Relaxed structures from a DFT study of Te on As's site at the Ga core of the 30° Shockley partial in GaAs (F-43m)

They can include metastable forms and reference structures, such as a clean host or a free molecule. Learned potentials proposed many of the starting structures, and made any amorphous part.

The defect in the dipole's cell (As287Ga288Te, charge +1), relaxed in r2SCAN:
576
Lattice="21.4436 -19.6645 0.9696 20.3312 19.6645 -0.8532 0 0 16.0337" pbc="T T T"
As 12.495 9.4 -0.361
Ga 28.72 10.227 -0.285
As 17.196 6.13 -0.186
As 24.149 6.123 -0.154
Ga 19.516 6.939 -0.153
Ga 26.454 6.938 -0.205
As 19.489 9.393 -0.166
As 26.425 9.389 -0.21
Ga 14.831 10.2 -0.233
Ga 21.805 10.206 -0.159
As 14.861 12.66 -0.2
Ga 24.115 13.477 -0.151
Ga 17.261 3.679 -0.12
Ga 24.214 3.671 -0.099
As 21.805 12.661 -0.123
Ga 17.191 13.481 -0.133
As 24.137 15.932 -0.075
Ga 22.022 0.4 0.043
As 17.252 15.94 -0.045
Ga 19.587 16.777 -0.019
As 12.969 -0.458 0.141
Ga 15.214 0.412 0.052
Ga 26.856 -2.858 0.237
Ga 12.987 -2.918 0.288
As 31.64 -3.59 0.398
Ga 10.729 -6.304 0.471
Ga 31.621 -6.078 0.495
As 10.757 -3.896 0.477
As 8.391 -7.005 0.597
Ga 6.101 -2.9 0.72
Ga 33.994 -2.822 0.861
As 6.141 -0.426 0.86
Ga 3.904 0.445 0.968
As 41.243 -0.425 1.106
Ga 38.966 0.419 1.184
As 4.222 2.886 1.205
As 34.157 -0.374 1.325
Ga 6.584 3.687 1.268
As 6.638 6.144 1.369
Ga 34.482 3.783 1.539
As 34.526 6.215 1.547
Ga 8.983 6.927 1.556
Ga 11.328 10.247 1.616
As 11.428 2.807 1.682
As 32.19 3.01 1.682
As 13.69 6.127 1.72
Ga 29.903 7.005 1.678
As 29.889 9.442 1.696
As 9.583 -0.622 1.763
Ga 13.744 3.671 1.796
As 27.619 6.138 1.791
Ga 16.018 6.939 1.804
As 16.003 9.395 1.784
As 22.961 9.389 1.841
Ga 18.327 10.209 1.836
Ga 25.269 10.202 1.804
As 25.262 12.653 1.835
As 18.433 2.855 1.908
As 25.378 2.857 1.909
Ga 20.744 3.671 1.918
Ga 27.672 3.684 1.854
As 20.679 6.123 1.859
Ga 22.991 6.936 1.851
As 18.342 12.667 1.874
Ga 20.662 13.485 1.893
As 23.215 -0.42 2.046
As 30.044 -0.404 1.952
Ga 25.512 0.405 2.008
As 20.711 15.942 1.977
Ga 23.028 16.775 1.959
As 16.277 -0.416 2.112
Ga 11.766 0.395 2.075
Ga 18.574 0.407 2.067
As 18.74 -16.781 2.218
Ga 21.053 -15.95 2.181
As 21.042 -3.684 2.189
Ga 16.409 -2.868 2.216
Ga 23.353 -2.869 2.191
As 21.111 -13.496 2.254
Ga 16.503 -12.656 2.32
Ga 23.432 -12.68 2.263
As 16.504 -10.21 2.338
As 23.452 -10.225 2.29
Ga 18.814 -9.399 2.292
Ga 25.776 -9.413 2.333
As 25.768 -6.956 2.305
As 18.79 -6.949 2.274
Ga 21.102 -6.136 2.257
As 14.116 -3.703 2.307
As 28.05 -3.678 2.283
Ga 30.367 -2.818 2.322
Ga 14.156 -6.156 2.353
Ga 28.092 -6.136 2.377
Ga 9.556 -3.01 2.408
Ga 32.158 0.677 2.394
As 30.449 -10.261 2.483
Ga 11.874 -9.436 2.468
As 11.861 -6.995 2.496
As 32.793 -6.939 2.534
Ga 7.233 -6.199 2.615
As 7.25 -3.756 2.67
Ga 7.496 0.415 2.746
Ga 35.134 -6.158 2.755
As 35.194 -3.696 2.839
Ga 37.55 -2.888 2.938
As 2.84 -0.425 2.979
Ga 0.561 0.424 3.044
As 37.794 -0.434 3.154
Ga 35.515 0.374 3.277
As 7.797 2.827 3.26
As 35.62 2.864 3.471
Ga 10.171 3.585 3.608
As 10.164 6.07 3.593
Ga 33.373 7.006 3.57
As 12.495 9.402 3.647
Ga 31.077 3.858 3.698
As 31.047 6.271 3.684
Ga 12.493 6.926 3.697
Ga 28.733 10.228 3.72
As 14.927 2.852 3.843
As 28.839 2.865 3.843
As 17.191 6.121 3.823
Ga 26.461 6.951 3.801
As 19.491 9.392 3.842
As 26.43 9.401 3.798
Ga 14.827 10.213 3.773
Ga 21.808 10.209 3.849
As 14.848 12.678 3.802
As 21.915 2.854 3.932
Ga 17.253 3.668 3.892
Ga 24.215 3.673 3.907
As 24.157 6.126 3.853
Ga 19.512 6.936 3.856
As 21.818 12.666 3.884
Ga 17.18 13.485 3.88
Ga 24.131 13.486 3.857
As 24.182 15.945 3.93
Ga 22.057 0.404 4.04
Ga 28.907 0.385 3.975
As 17.237 15.943 3.972
Ga 19.566 16.776 3.995
As 19.765 -0.418 4.062
As 26.624 -0.421 4.053
Ga 15.056 0.408 4.086
As 22.19 -16.78 4.177
Ga 17.583 -15.953 4.238
Ga 24.519 -15.949 4.187
As 17.577 -3.688 4.217
As 24.529 -3.692 4.218
Ga 19.878 -2.868 4.184
As 12.732 -0.436 4.197
As 17.643 -13.497 4.303
As 24.587 -13.495 4.27
Ga 19.954 -12.677 4.266
Ga 26.919 -12.684 4.333
As 19.967 -10.222 4.293
Ga 22.284 -9.408 4.29
As 15.328 -6.959 4.342
As 22.266 -6.954 4.271
Ga 17.632 -6.139 4.28
Ga 24.586 -6.144 4.294
Ga 12.94 -2.884 4.3
Ga 26.844 -2.865 4.25
As 13.048 -10.228 4.442
As 26.951 -10.223 4.351
Ga 15.349 -9.405 4.354
As 29.298 -6.935 4.406
As 31.658 -3.586 4.395
Ga 29.285 -9.41 4.459
Ga 10.669 -6.139 4.488
Ga 31.627 -6.071 4.497
As 10.636 -3.661 4.5
As 8.382 -6.99 4.605
Ga 6.171 -2.901 4.722
Ga 34.035 -2.85 4.847
As 6.421 -0.438 4.818
Ga 4.098 0.418 4.939
Ga 32.248 0.66 4.875
As 41.158 -0.424 5.132
Ga 38.874 0.419 5.208
As 4.253 2.874 5.204
As 34.367 -0.434 5.282
Ga 6.601 3.677 5.261
As 6.649 6.138 5.365
Ga 34.508 3.766 5.49
As 34.534 6.203 5.548
As 32.227 2.985 5.643
Ga 8.988 6.927 5.557
Ga 11.328 10.249 5.622
As 11.385 2.784 5.713
As 13.678 6.109 5.732
Ga 29.897 7.014 5.712
As 29.887 9.448 5.716
Ga 13.723 3.646 5.813
Ga 27.664 3.688 5.827
As 27.614 6.142 5.799
Ga 16.01 6.928 5.81
As 16 9.387 5.784
As 22.959 9.387 5.85
Ga 18.326 10.203 5.842
Ga 25.268 10.198 5.814
As 25.256 12.647 5.85
As 30.237 -0.351 5.944
As 18.438 2.856 5.914
As 25.372 2.857 5.917
Ga 20.747 3.671 5.925
As 20.681 6.123 5.866
Ga 22.992 6.935 5.856
As 18.345 12.661 5.875
Ga 20.665 13.484 5.895
Ga 18.592 0.407 6.039
Ga 25.476 0.404 6.042
As 20.72 15.941 5.973
Ga 23.036 16.781 5.951
As 16.301 -0.421 6.059
As 23.189 -0.422 6.072
As 18.721 -16.783 6.224
Ga 21.038 -15.95 6.19
As 21.038 -3.686 6.204
Ga 16.411 -2.872 6.209
Ga 23.348 -2.872 6.201
As 21.104 -13.496 6.263
Ga 16.505 -12.658 6.321
Ga 23.425 -12.674 6.272
As 16.505 -10.211 6.349
As 23.451 -10.219 6.298
Ga 18.814 -9.4 6.303
Ga 25.778 -9.407 6.342
As 18.788 -6.95 6.288
As 25.775 -6.948 6.313
Ga 14.16 -6.158 6.347
Ga 21.099 -6.138 6.269
As 14.119 -3.707 6.285
As 28.072 -3.661 6.285
Ga 30.393 -2.784 6.308
Ga 11.626 0.383 6.271
Ga 11.872 -9.435 6.444
As 11.863 -6.997 6.438
Ga 28.102 -6.123 6.381
As 30.451 -10.261 6.488
As 32.79 -6.938 6.541
Ga 7.226 -6.212 6.635
Ga 9.523 -3.008 6.626
As 7.224 -3.772 6.716
Ga 35.129 -6.156 6.77
As 35.179 -3.694 6.867
As 2.878 -0.417 6.914
Ga 7.352 0.434 6.949
Ga 37.529 -2.878 6.954
Ga 0.593 0.424 6.989
As 37.707 -0.417 7.205
As 9.517 -0.615 7.257
Ga 35.416 0.456 7.315
As 7.759 2.853 7.289
As 35.604 2.91 7.481
Ga 10.149 3.601 7.631
As 10.155 6.079 7.604
Ga 33.367 7.007 7.567
Ga 31.076 3.741 7.672
As 31.066 6.19 7.679
Ga 12.489 6.926 7.706
As 12.495 9.4 7.652
Ga 28.719 10.229 7.731
As 28.81 2.888 7.838
As 17.196 6.13 7.83
Ga 26.453 6.939 7.811
As 26.424 9.389 7.808
Ga 14.832 10.199 7.776
As 14.862 12.659 7.795
Ga 28.987 0.445 7.901
As 14.948 2.85 7.85
As 21.911 2.851 7.943
Ga 17.261 3.679 7.897
Ga 24.214 3.672 7.916
As 24.149 6.123 7.864
Ga 19.516 6.939 7.864
As 19.489 9.393 7.851
Ga 21.805 10.206 7.858
As 21.805 12.661 7.894
Ga 17.191 13.481 7.881
Ga 24.115 13.477 7.867
As 24.137 15.932 7.942
As 26.693 -0.41 8.029
As 17.256 15.94 7.964
Ga 19.589 16.776 7.995
As 19.721 -0.416 8.079
Ga 15.214 0.412 8.069
Ga 22.02 0.4 8.058
As 22.198 -16.781 8.173
Ga 24.527 -15.953 8.183
Ga 17.585 -15.949 8.247
As 17.56 -3.684 8.228
As 24.537 -3.685 8.223
Ga 19.865 -2.867 8.193
Ga 26.854 -2.858 8.247
As 12.969 -0.457 8.158
As 17.641 -13.495 8.311
As 24.59 -13.499 8.269
Ga 19.953 -12.676 8.276
Ga 26.924 -12.696 8.334
As 19.97 -10.222 8.302
Ga 22.286 -9.407 8.299
As 22.271 -6.953 8.278
Ga 17.619 -6.137 8.29
Ga 24.591 -6.14 8.3
Ga 12.987 -2.917 8.305
As 13.027 -10.212 8.448
As 26.951 -10.232 8.356
Ga 15.337 -9.406 8.361
As 15.312 -6.956 8.353
As 29.292 -6.941 8.415
As 31.638 -3.594 8.4
Ga 29.283 -9.417 8.465
Ga 10.728 -6.303 8.489
Ga 31.62 -6.081 8.506
As 10.757 -3.895 8.495
As 8.39 -7.004 8.614
Ga 6.1 -2.9 8.738
Ga 33.989 -2.825 8.856
As 6.141 -0.427 8.878
Ga 3.904 0.444 8.985
As 41.24 -0.425 9.113
Ga 38.96 0.416 9.163
As 4.222 2.885 9.222
As 34.138 -0.366 9.266
Ga 6.584 3.685 9.285
As 6.637 6.142 9.386
Ga 34.484 3.77 9.508
As 34.525 6.205 9.552
Ga 8.982 6.923 9.573
Ga 11.327 10.238 9.63
As 11.427 2.807 9.699
As 32.187 3.015 9.692
As 13.69 6.126 9.736
Ga 29.901 7.006 9.687
As 29.889 9.442 9.711
As 9.583 -0.622 9.782
Ga 13.743 3.671 9.813
As 27.619 6.137 9.807
Ga 16.018 6.939 9.819
As 16.002 9.395 9.797
Ga 25.269 10.202 9.821
As 18.432 2.855 9.925
As 25.379 2.857 9.925
Ga 20.744 3.671 9.935
Ga 27.674 3.682 9.865
As 20.679 6.123 9.877
Ga 22.99 6.936 9.868
As 22.96 9.389 9.859
Ga 18.327 10.208 9.853
As 18.341 12.667 9.889
As 25.262 12.653 9.852
Ga 20.661 13.486 9.909
As 30.03 -0.411 9.963
Ga 25.507 0.406 10.016
As 20.71 15.943 9.994
Ga 23.028 16.775 9.976
As 16.277 -0.416 10.129
As 23.211 -0.42 10.06
Ga 11.767 0.394 10.092
Ga 18.574 0.408 10.084
As 18.738 -16.785 10.223
Ga 21.051 -15.952 10.192
As 21.042 -3.685 10.206
Ga 16.409 -2.868 10.233
Ga 23.352 -2.87 10.206
As 21.109 -13.498 10.268
Ga 16.501 -12.66 10.327
Ga 23.43 -12.682 10.278
As 23.45 -10.227 10.306
Ga 18.813 -9.401 10.307
Ga 25.774 -9.416 10.348
As 18.789 -6.951 10.29
As 25.765 -6.959 10.321
Ga 21.101 -6.137 10.273
As 14.116 -3.703 10.324
As 28.042 -3.684 10.297
Ga 30.356 -2.826 10.311
As 16.503 -10.213 10.352
Ga 14.156 -6.156 10.369
Ga 28.089 -6.142 10.39
Ga 9.556 -3.01 10.426
Ga 32.151 0.67 10.35
As 30.447 -10.265 10.499
Ga 11.874 -9.437 10.486
As 11.861 -6.996 10.514
As 32.791 -6.949 10.546
Ga 7.232 -6.199 10.633
As 7.25 -3.756 10.688
Ga 35.14 -6.191 10.755
As 35.209 -3.728 10.815
Ga 7.495 0.414 10.764
Ga 37.561 -2.9 10.95
As 2.834 -0.425 10.995
Ga 0.553 0.425 11.055
Ga 35.589 0.439 11.089
As 37.825 -0.443 11.156
As 7.797 2.826 11.277
As 35.625 2.887 11.463
Ga 10.171 3.583 11.625
As 10.164 6.068 11.61
Ga 33.378 6.995 11.581
Ga 31.073 3.869 11.704
As 31.045 6.277 11.696
Ga 12.493 6.923 11.714
As 12.494 9.398 11.664
Ga 28.733 10.227 11.737
As 17.19 6.122 11.84
Ga 26.461 6.95 11.816
As 26.43 9.4 11.815
Ga 14.828 10.206 11.789
As 14.848 12.671 11.817
As 14.927 2.852 11.861
As 21.915 2.853 11.948
As 28.839 2.862 11.857
Ga 17.253 3.669 11.909
Ga 24.216 3.672 11.923
As 24.157 6.125 11.87
Ga 19.511 6.936 11.873
As 19.49 9.392 11.859
Ga 21.807 10.209 11.867
As 21.817 12.666 11.901
Ga 17.18 13.479 11.896
Ga 24.13 13.487 11.874
As 24.181 15.946 11.947
Ga 28.881 0.379 11.981
As 17.238 15.941 11.991
Ga 19.567 16.777 12.012
As 19.765 -0.418 12.079
As 26.607 -0.425 12.066
Ga 15.057 0.408 12.103
Ga 22.057 0.403 12.057
As 22.187 -16.779 12.191
Ga 24.517 -15.951 12.203
Ga 17.598 -15.946 12.243
As 17.577 -3.689 12.234
As 24.527 -3.693 12.235
Ga 19.878 -2.869 12.201
As 12.732 -0.437 12.215
As 17.643 -13.493 12.315
As 24.584 -13.498 12.286
Ga 19.956 -12.676 12.281
Ga 26.917 -12.689 12.349
As 19.967 -10.222 12.309
Ga 22.284 -9.408 12.306
As 22.265 -6.955 12.287
Ga 17.631 -6.14 12.296
Ga 24.585 -6.146 12.311
Ga 12.94 -2.885 12.317
Ga 26.842 -2.868 12.267
As 26.947 -10.229 12.367
Ga 15.35 -9.408 12.369
As 15.328 -6.961 12.358
As 29.284 -6.95 12.424
As 31.612 -3.627 12.408
As 13.05 -10.236 12.457
Ga 29.28 -9.422 12.476
Ga 10.67 -6.14 12.505
Ga 31.613 -6.113 12.515
As 10.637 -3.662 12.518
As 8.383 -6.991 12.622
Ga 6.17 -2.902 12.74
Ga 34.004 -3.094 12.834
As 6.416 -0.438 12.835
Ga 32.105 0.728 12.832
Ga 4.093 0.418 12.956
As 41.151 -0.421 13.148
Ga 38.873 0.44 13.225
As 4.25 2.874 13.22
Te 34.407 -0.458 13.323
Ga 6.599 3.675 13.278
As 6.647 6.136 13.382
Ga 34.508 3.751 13.504
As 34.537 6.192 13.563
Ga 8.987 6.923 13.575
Ga 11.327 10.239 13.641
As 11.385 2.783 13.73
As 32.216 3.01 13.669
As 13.677 6.109 13.75
Ga 29.896 7.012 13.73
As 29.887 9.447 13.733
Ga 13.723 3.646 13.831
Ga 27.664 3.687 13.844
As 27.614 6.141 13.815
Ga 16.01 6.929 13.828
As 15.998 9.389 13.805
Ga 25.268 10.198 13.83
As 18.438 2.856 13.931
As 25.372 2.857 13.934
Ga 20.748 3.67 13.942
As 20.681 6.122 13.883
Ga 22.992 6.935 13.873
As 22.959 9.387 13.866
Ga 18.325 10.203 13.86
As 25.256 12.647 13.866
As 18.343 12.661 13.894
Ga 20.664 13.485 13.912
As 30.199 -0.365 13.963
As 20.718 15.942 13.991
Ga 23.035 16.781 13.968
As 16.302 -0.422 14.076
As 23.188 -0.423 14.09
Ga 18.592 0.407 14.056
Ga 25.474 0.405 14.063
As 18.719 -16.769 14.242
Ga 21.043 -15.947 14.206
As 21.039 -3.687 14.221
Ga 16.41 -2.873 14.226
Ga 23.348 -2.872 14.22
As 21.105 -13.493 14.28
Ga 16.508 -12.66 14.337
Ga 23.426 -12.673 14.289
As 23.451 -10.218 14.315
Ga 18.814 -9.401 14.32
As 18.787 -6.95 14.305
As 25.774 -6.949 14.331
Ga 21.099 -6.138 14.286
As 14.119 -3.709 14.302
As 28.07 -3.662 14.304
Ga 30.395 -2.798 14.346
Ga 11.626 0.383 14.288
As 16.504 -10.213 14.366
Ga 25.778 -9.408 14.36
Ga 14.161 -6.16 14.363
Ga 28.101 -6.126 14.402
As 30.449 -10.266 14.506
Ga 11.875 -9.44 14.46
As 11.864 -7.001 14.455
As 32.787 -6.948 14.564
Ga 9.523 -3.009 14.642
Ga 7.226 -6.212 14.651
As 7.224 -3.773 14.733
Ga 35.134 -6.19 14.799
As 35.178 -3.726 14.904
As 2.872 -0.416 14.931
Ga 37.53 -2.89 14.974
Ga 0.587 0.427 15.01
Ga 7.351 0.434 14.964
As 37.741 -0.421 15.238
As 9.516 -0.615 15.272
As 7.759 2.853 15.305
As 35.615 2.971 15.527
Ga 35.528 0.542 15.572
Ga 10.149 3.601 15.648
As 10.155 6.079 15.622
Ga 33.37 7 15.588
Ga 31.069 3.748 15.713
As 31.066 6.194 15.699
Ga 12.489 6.926 15.724
Ga 28.982 0.448 15.939
As 14.948 2.85 15.867
As 28.806 2.89 15.858
As 26.691 -0.41 16.049
As 21.911 2.851 15.959
As 19.722 -0.416 16.097
As 22.196 -16.779 16.192
Ga 24.526 -15.952 16.201
As 17.561 -3.685 16.245
As 24.539 -3.684 16.241
Ga 19.865 -2.867 16.21
Ga 17.608 -15.927 16.276
As 17.648 -13.479 16.333
As 24.59 -13.498 16.286
Ga 19.961 -12.669 16.295
As 19.973 -10.217 16.319
Ga 22.289 -9.403 16.317
As 22.273 -6.95 16.296
Ga 17.619 -6.137 16.307
Ga 24.592 -6.138 16.319
Ga 26.924 -12.695 16.351
As 26.952 -10.231 16.374
Ga 15.338 -9.407 16.379
As 15.312 -6.957 16.369
As 29.293 -6.939 16.434
As 13.029 -10.216 16.464
Ga 29.284 -9.416 16.483
